Relaxed structures: P6/mmm MgB2(10-11) on P4/nmm Ta2Se(001)

5 cells of MgB2(10-11) on 6 of Ta2Se(001), with [2-1-1-3] along [110]; the film is strained by +2.9% and −1.8% in the plane and −0.8% along its normal. The learned potential PET-MAD placed the film on the substrate, for up to three pairs of terminations. DFT then relaxed up to 6 Å on each side of the interface, with the rest of the substrate held and the rest of the film rigid, and the same atoms of each slab alone.

The strained slab of P6/mmm MgB2(10-11) alone (60 B and 30 Mg atoms), relaxed in r2SCAN+rVV10:
90
Lattice="3.3664 3.3664 0 -10.0992 10.0992 0 0 0 24" pbc="T T F"
B -0.015 3.517 6.545
B -1.362 6.211 6.545
B -7.421 8.231 6.545
B -2.709 8.904 6.545
B -8.768 10.924 6.544
Mg -2.211 2.42 6.72
Mg 2.502 3.094 6.72
Mg -3.557 5.114 6.72
Mg -4.904 7.807 6.72
Mg -6.25 10.5 6.72
B 0.263 1.973 6.894
B -1.083 4.666 6.894
B -2.43 7.36 6.894
B -8.489 9.38 6.895
B -3.776 10.053 6.894
B -0.724 1.478 8.505
B -2.071 4.171 8.505
B -3.417 6.864 8.505
B -4.764 9.557 8.505
B -6.11 12.25 8.505
Mg 0.433 3.742 8.901
Mg -5.627 5.762 8.901
Mg -0.914 6.435 8.901
Mg -6.973 8.455 8.901
Mg -8.32 11.149 8.901
B -1.817 2.618 9.155
B 2.897 3.291 9.155
B -3.163 5.311 9.155
B -4.51 8.004 9.155
B -5.856 10.697 9.155
B 1.906 2.796 10.597
B -4.153 4.816 10.597
B 0.56 5.49 10.597
B -5.5 7.509 10.597
B -6.846 10.203 10.597
Mg -0.36 1.664 10.952
Mg -1.707 4.357 10.952
Mg -3.053 7.05 10.952
Mg -4.4 9.743 10.952
Mg -5.747 12.436 10.952
B 0.741 3.898 11.301
B -5.319 5.918 11.301
B -0.606 6.591 11.301
B -6.666 8.611 11.301
B -8.012 11.304 11.301
B -0.24 3.407 12.701
B -1.587 6.1 12.701
B -7.646 8.12 12.701
B -2.933 8.793 12.701
B -8.993 10.813 12.701
Mg 2.209 2.952 13.025
Mg -3.85 4.971 13.025
Mg 0.863 5.645 13.025
Mg -5.197 7.665 13.025
Mg -6.543 10.358 13.025
B -0.071 1.809 13.388
B -1.418 4.502 13.388
B -2.765 7.195 13.388
B -8.824 9.215 13.388
B -4.111 9.889 13.388
B -1.053 1.318 14.802
B -2.4 4.011 14.802
B -3.746 6.704 14.802
B -5.093 9.397 14.802
B -6.439 12.09 14.802
Mg 0.06 3.56 15.052
Mg -1.287 6.253 15.052
Mg -7.346 8.273 15.052
Mg -2.633 8.946 15.052
Mg -8.693 10.966 15.052
B -2.159 2.448 15.479
B 2.554 3.121 15.479
B -3.505 5.141 15.479
B -4.852 7.834 15.479
B -6.198 10.527 15.479
B 1.549 2.623 17.023
B -4.511 4.643 17.023
B 0.202 5.316 17.023
B -5.857 7.336 17.023
B -7.204 10.029 17.023
Mg -0.705 1.498 17.249
Mg -2.051 4.191 17.249
Mg -3.398 6.884 17.249
Mg -4.744 9.577 17.249
Mg -6.091 12.27 17.249
B 0.461 3.762 17.384
B -5.599 5.782 17.384
B -0.886 6.455 17.384
B -6.945 8.475 17.384
B -8.292 11.168 17.384
